Relaxed structures from a DFT study of Zn at the Σ5 (310)[001] symmetric tilt grain boundary in bcc Mo

They can include metastable forms and reference structures, such as a clean host or a free molecule. Learned potentials proposed many of the starting structures, and made any amorphous part.

A slab (Mo129Zn), relaxed in r2SCAN with the first 15 atoms held:
130
Lattice="7.8769 4.9818 0 -7.8769 4.9818 0 0 0 37.72" pbc="T T F"
Mo -1.161 1.522 17.173
Mo 1.989 1.522 17.173
Mo -2.737 6.504 17.173
Mo 0.414 6.504 17.173
Mo 3.565 6.504 17.173
Mo -4.721 4.457 18.357
Mo -1.57 4.457 18.357
Mo 1.581 4.457 18.357
Mo 4.732 4.457 18.357
Mo 0.005 9.439 18.357
Mo -1.973 1.498 19.564
Mo 1.178 1.498 19.564
Mo -3.548 6.48 19.564
Mo -0.397 6.48 19.564
Mo 2.754 6.48 19.564
Zn 1.9 8.51 6.382
Mo -2.893 3.448 6.51
Mo 0.323 3.384 6.489
Mo 3.479 3.386 6.489
Mo -1.187 8.428 6.506
Mo 1.898 1.529 7.267
Mo -1.257 1.589 7.296
Mo 0.296 6.51 7.344
Mo 3.497 6.507 7.346
Mo -2.825 6.571 7.296
Mo -1.261 4.5 8.236
Mo 1.899 4.49 8.232
Mo 5.056 4.5 8.236
Mo -4.386 4.526 8.283
Mo 0.303 9.508 8.283
Mo 1.9 7.481 9.242
Mo -2.836 2.481 9.297
Mo 0.324 2.505 9.283
Mo 3.474 2.506 9.283
Mo -1.24 7.461 9.297
Mo -5.977 5.486 10.266
Mo -2.824 5.482 10.266
Mo 0.319 5.486 10.274
Mo 3.48 5.486 10.276
Mo 6.624 5.482 10.265
Mo -4.404 3.504 11.272
Mo -1.251 3.505 11.265
Mo 1.901 3.502 11.269
Mo 5.055 3.504 11.265
Mo 0.329 8.484 11.272
Mo 1.895 6.496 12.248
Mo 0.319 1.513 12.261
Mo -4.407 6.495 12.261
Mo -1.251 6.494 12.274
Mo 5.041 6.493 12.274
Mo -5.982 4.501 13.261
Mo -2.832 4.504 13.256
Mo 0.32 4.499 13.262
Mo 3.471 4.499 13.263
Mo 6.623 4.505 13.256
Mo -1.252 2.519 14.249
Mo -2.829 7.5 14.249
Mo 0.322 7.497 14.248
Mo 3.473 7.497 14.247
Mo 1.898 2.515 14.251
Mo 0.328 0.51 15.246
Mo -4.397 5.49 15.247
Mo 1.903 5.491 15.245
Mo -1.246 5.491 15.253
Mo 5.053 5.49 15.253
Mo -2.84 3.519 16.249
Mo 0.311 3.518 16.248
Mo 3.462 3.519 16.25
Mo -1.264 8.501 16.249
Mo 1.886 8.5 16.25
Mo -3.458 3.493 20.467
Mo -0.307 3.492 20.467
Mo 2.844 3.492 20.466
Mo -1.882 8.474 20.466
Mo 1.269 8.474 20.466
Mo -0.321 0.479 21.473
Mo -5.047 5.461 21.474
Mo -1.896 5.461 21.474
Mo 1.255 5.461 21.473
Mo 4.405 5.461 21.473
Mo -1.891 2.492 22.485
Mo 1.26 2.492 22.485
Mo -3.466 7.474 22.485
Mo -0.315 7.473 22.485
Mo 2.836 7.474 22.485
Mo -6.613 4.477 23.46
Mo -3.462 4.477 23.46
Mo -0.311 4.477 23.461
Mo 2.84 4.477 23.46
Mo 5.99 4.477 23.46
Mo -0.312 1.486 24.459
Mo -5.038 6.468 24.459
Mo -1.888 6.468 24.459
Mo 1.263 6.468 24.459
Mo 4.414 6.468 24.459
Mo -5.046 3.483 25.462
Mo -1.895 3.483 25.462
Mo 1.256 3.483 25.462
Mo 4.406 3.483 25.462
Mo -0.32 8.465 25.462
Mo -6.621 5.469 26.451
Mo -3.471 5.468 26.451
Mo -0.32 5.469 26.451
Mo 2.831 5.469 26.451
Mo 5.982 5.468 26.451
Mo -3.466 2.468 27.461
Mo -0.315 2.468 27.461
Mo 2.836 2.468 27.461
Mo -1.891 7.45 27.461
Mo 1.26 7.45 27.461
Mo -5.041 4.463 28.429
Mo -1.89 4.463 28.429
Mo 1.26 4.464 28.429
Mo 4.411 4.464 28.429
Mo -0.315 9.445 28.429
Mo -1.891 1.488 29.475
Mo 1.26 1.488 29.475
Mo -3.466 6.47 29.475
Mo -0.316 6.47 29.475
Mo 2.835 6.47 29.475
Mo -3.472 3.536 30.437
Mo -0.321 3.536 30.436
Mo 2.83 3.536 30.437
Mo -1.896 8.518 30.437
Mo 1.254 8.518 30.437
Mo -0.316 0.391 31.227
Mo -5.043 5.373 31.227
Mo -1.892 5.373 31.227
Mo 1.259 5.373 31.227
Mo 4.41 5.372 31.227

A slab (Mo130Zn), relaxed in r2SCAN with the first 15 atoms held:
131
Lattice="7.8769 4.9818 0 -7.8769 4.9818 0 0 0 37.72" pbc="T T F"
Mo -1.161 1.522 17.173
Mo 1.989 1.522 17.173
Mo -2.737 6.504 17.173
Mo 0.414 6.504 17.173
Mo 3.565 6.504 17.173
Mo -4.721 4.457 18.357
Mo -1.57 4.457 18.357
Mo 1.581 4.457 18.357
Mo 4.732 4.457 18.357
Mo 0.005 9.439 18.357
Mo -1.973 1.498 19.564
Mo 1.178 1.498 19.564
Mo -3.548 6.48 19.564
Mo -0.397 6.48 19.564
Mo 2.754 6.48 19.564
Zn 0.326 0.462 5.478
Mo 0.328 3.341 6.462
Mo -2.874 3.419 6.491
Mo 3.53 3.419 6.492
Mo -1.239 8.417 6.458
Mo 1.894 8.417 6.456
Mo -1.284 1.558 7.289
Mo 1.935 1.558 7.286
Mo -2.835 6.531 7.303
Mo 3.481 6.533 7.303
Mo 0.325 6.564 7.264
Mo -1.25 4.498 8.229
Mo 1.896 4.497 8.228
Mo -4.399 4.497 8.254
Mo 5.047 4.496 8.254
Mo 0.324 9.46 8.264
Mo -2.826 2.496 9.301
Mo 0.326 2.494 9.287
Mo 3.477 2.497 9.302
Mo -1.254 7.466 9.283
Mo 1.906 7.466 9.282
Mo 0.325 5.48 10.244
Mo -5.973 5.487 10.262
Mo -2.819 5.481 10.262
Mo 3.471 5.482 10.263
Mo 6.624 5.486 10.263
Mo -4.399 3.502 11.269
Mo -1.246 3.502 11.266
Mo 1.9 3.503 11.267
Mo 5.054 3.502 11.268
Mo 0.328 8.481 11.264
Mo 0.321 1.509 12.263
Mo -4.406 6.493 12.27
Mo -1.254 6.493 12.262
Mo 1.897 6.493 12.262
Mo 5.048 6.492 12.271
Mo -5.982 4.499 13.259
Mo -2.831 4.502 13.259
Mo 0.321 4.502 13.253
Mo 3.472 4.502 13.259
Mo 6.624 4.499 13.259
Mo -1.252 2.515 14.248
Mo 1.898 2.515 14.248
Mo -2.828 7.498 14.248
Mo 0.323 7.497 14.248
Mo 3.474 7.499 14.248
Mo 0.328 0.508 15.247
Mo -4.397 5.49 15.248
Mo -1.247 5.49 15.247
Mo 1.903 5.49 15.247
Mo 5.054 5.49 15.25
Mo -2.84 3.518 16.249
Mo 0.311 3.518 16.247
Mo 3.461 3.519 16.249
Mo -1.265 8.5 16.25
Mo 1.886 8.5 16.25
Mo -3.455 3.493 20.467
Mo -0.305 3.493 20.467
Mo 2.846 3.493 20.467
Mo -1.881 8.474 20.467
Mo 1.271 8.474 20.467
Mo -0.319 0.479 21.474
Mo -5.045 5.461 21.474
Mo -1.894 5.461 21.474
Mo 1.257 5.461 21.474
Mo 4.407 5.461 21.474
Mo -1.888 2.492 22.485
Mo 1.263 2.492 22.485
Mo -3.463 7.474 22.485
Mo -0.312 7.474 22.485
Mo 2.839 7.474 22.485
Mo -6.609 4.477 23.461
Mo -3.459 4.477 23.461
Mo -0.308 4.477 23.461
Mo 2.843 4.477 23.461
Mo 5.994 4.477 23.461
Mo -0.308 1.486 24.46
Mo -5.034 6.468 24.46
Mo -1.884 6.468 24.459
Mo 1.267 6.468 24.46
Mo 4.418 6.468 24.46
Mo -5.042 3.483 25.462
Mo -1.891 3.483 25.462
Mo 1.26 3.483 25.462
Mo 4.411 3.483 25.462
Mo -0.315 8.465 25.462
Mo -6.616 5.469 26.452
Mo -3.465 5.469 26.452
Mo -0.314 5.469 26.452
Mo 2.836 5.469 26.452
Mo 5.987 5.469 26.452
Mo -3.46 2.469 27.462
Mo -0.309 2.469 27.462
Mo 2.841 2.469 27.462
Mo -1.885 7.45 27.462
Mo 1.266 7.45 27.462
Mo -5.035 4.464 28.43
Mo -1.884 4.464 28.43
Mo 1.267 4.464 28.43
Mo 4.417 4.464 28.43
Mo -0.309 9.446 28.43
Mo -1.885 1.488 29.476
Mo 1.266 1.489 29.476
Mo -3.46 6.47 29.476
Mo -0.309 6.47 29.476
Mo 2.841 6.47 29.476
Mo -3.465 3.536 30.438
Mo -0.314 3.536 30.438
Mo 2.837 3.536 30.438
Mo -1.89 8.518 30.438
Mo 1.261 8.517 30.438
Mo -0.31 0.391 31.228
Mo -5.036 5.373 31.228
Mo -1.885 5.373 31.228
Mo 1.266 5.373 31.228
Mo 4.416 5.373 31.228
